Relaxed surfaces of TmTe2Ag (P3m1)

Miller indices refer to the conventional cell with roughly a = 4.3 Å, c = 7.4 Å. A slab's termination, or an adsorbate's site, needn't be the most stable one. Unless it was free, the lattice is the bulk crystal's, which may come from another functional.

A (01-12) slab (6 Ag, 12 Te and 6 Tm atoms), relaxed in r2SCAN+rVV10 with the first 8 atoms held:
24
Lattice="4.3954 0 0 0 10.554 0 0 0 29.1547" pbc="T T F"
Te 2.198 7.563 12.923
Tm 0 5.539 13.199
Ag 0 1.64 13.596
Te 2.198 3.399 13.596
Te 0 10.309 15.559
Tm 2.198 8.285 15.836
Ag 2.198 4.386 16.232
Te 0 6.145 16.232
Te 2.198 1.993 7.67
Te 2.198 8.42 7.923
Tm 0 0.054 8.237
Ag 0 7.403 9.389
Te 0 4.79 10.282
Tm 2.198 2.752 10.529
Ag 2.198 9.112 10.619
Te 0 0.509 11.094
Te 2.198 2.377 18.059
Tm 0 0.352 18.511
Te 2.198 8.701 18.871
Ag 0 6.77 18.982
Tm 2.198 3.35 20.814
Ag 2.198 10.48 20.882
Te 0 5.259 21.2
Te 0 1.28 21.706

A (11-20) slab (7 Ag, 14 Te and 7 Tm atoms), relaxed in r2SCAN+rVV10:
28
Lattice="7.3095 0 0 0 7.6131 0 0 0 28.4863" pbc="T T F"
Te 5.93 2.497 7.358
Te 1.693 5.32 7.576
Tm 0.131 0.073 8.171
Ag 4.038 4.223 8.502
Ag 4.5 1.444 9.453
Tm 0.108 3.906 9.652
Te 5.499 6.369 9.879
Te 1.802 1.416 10.081
Te 5.61 2.547 11.951
Tm 0.047 0.016 12.146
Ag 4.306 5.016 12.105
Te 1.593 5.088 12.055
Te 1.678 1.34 14.243
Ag 4.434 1.445 14.243
Tm 7.267 3.818 14.243
Te 5.511 6.397 14.243
Tm 0.047 0.016 16.34
Ag 4.306 5.016 16.381
Te 1.593 5.088 16.432
Te 5.61 2.547 16.535
Te 1.802 1.416 18.405
Te 5.499 6.369 18.607
Tm 0.108 3.906 18.835
Ag 4.5 1.444 19.033
Ag 4.038 4.223 19.984
Tm 0.131 0.073 20.315
Te 1.693 5.32 20.91
Te 5.93 2.497 21.129

A (0001) slab (4 Ag, 8 Te and 4 Tm atoms), relaxed in r2SCAN+rVV10 with the first 8 atoms held:
16
Lattice="4.3954 0 0 0 7.6131 0 0 0 29.9189" pbc="T T F"
Te 0 2.538 12.238
Te 2.198 6.344 12.238
Ag 0 2.538 14.959
Ag 2.198 6.344 14.959
Te 2.198 1.269 16.178
Te 0 5.075 16.178
Tm 0 0 17.945
Tm 2.198 3.807 17.945
Ag 2.198 6.359 8.603
Te 0 4.809 8.739
Te 2.198 1.4 8.835
Tm 0 0.05 10.528
Tm 2.198 3.801 10.65
Te 0 2.605 19.652
Te 2.198 6.286 19.758
Ag 0 0.094 20.814

A (01-11) slab (5 Ag, 10 Te and 5 Tm atoms), relaxed in r2SCAN+rVV10 with the first 7 atoms held:
20
Lattice="4.3954 0 0 -2.1977 8.2412 0 0 0 30.0618" pbc="T T F"
Tm 2.198 1.818 11.898
Te 0 3.825 12.283
Ag 2.198 7.997 14.402
Te 2.198 1.423 14.965
Tm 0 3.577 15.274
Te 2.198 5.584 15.659
Ag 2.198 1.514 17.779
Te -0.001 6.332 7.845
Tm 0 0.006 8.815
Te 2.2 2.083 8.845
Ag 2.197 4.855 9.02
Ag -0.001 6.041 10.634
Te 2.196 7.754 11.635
Te -0.001 3.131 18.3
Tm 2.199 5.234 18.753
Te 0.002 7.259 18.771
Ag 0.001 3.272 21.214
Te 2.198 5.043 21.735
Tm 0.004 7.285 21.699
Te 0.004 0.827 22.43

A (01-13) slab (7 Ag, 14 Te and 7 Tm atoms), relaxed in r2SCAN+rVV10 with the first 10 atoms held:
28
Lattice="4.3954 0 0 -2.1977 13.5586 0 0 0 29.4246" pbc="T T F"
Tm 0 6.449 12.419
Te 2.198 4.427 13.224
Ag 0 2.702 13.566
Te 0 11.587 13.806
Tm 2.198 9.655 14.471
Te 0 7.633 15.276
Ag 2.198 5.908 15.618
Te 0 1.234 15.858
Tm 0 12.861 16.524
Te 2.198 10.839 17.328
Te 2.198 1.89 7.685
Tm 0 0.116 8.632
Te 0 11.453 8.728
Te 0 5.162 9.755
Tm 2.198 3.248 10.308
Ag 2.198 10.801 10.363
Ag 0 12.697 11.227
Te 0 1.081 11.362
Te 2.198 8.426 11.774
Ag 0 8.907 17.731
Te 2.198 4.496 17.909
Tm 0 2.597 18.591
Ag 2.198 12.974 18.887
Te 2.198 0.601 19.84
Tm 2.198 6.196 20.348
Te 0 8.145 20.308
Ag 2.198 3.044 20.92
Te 0 4.393 21.732
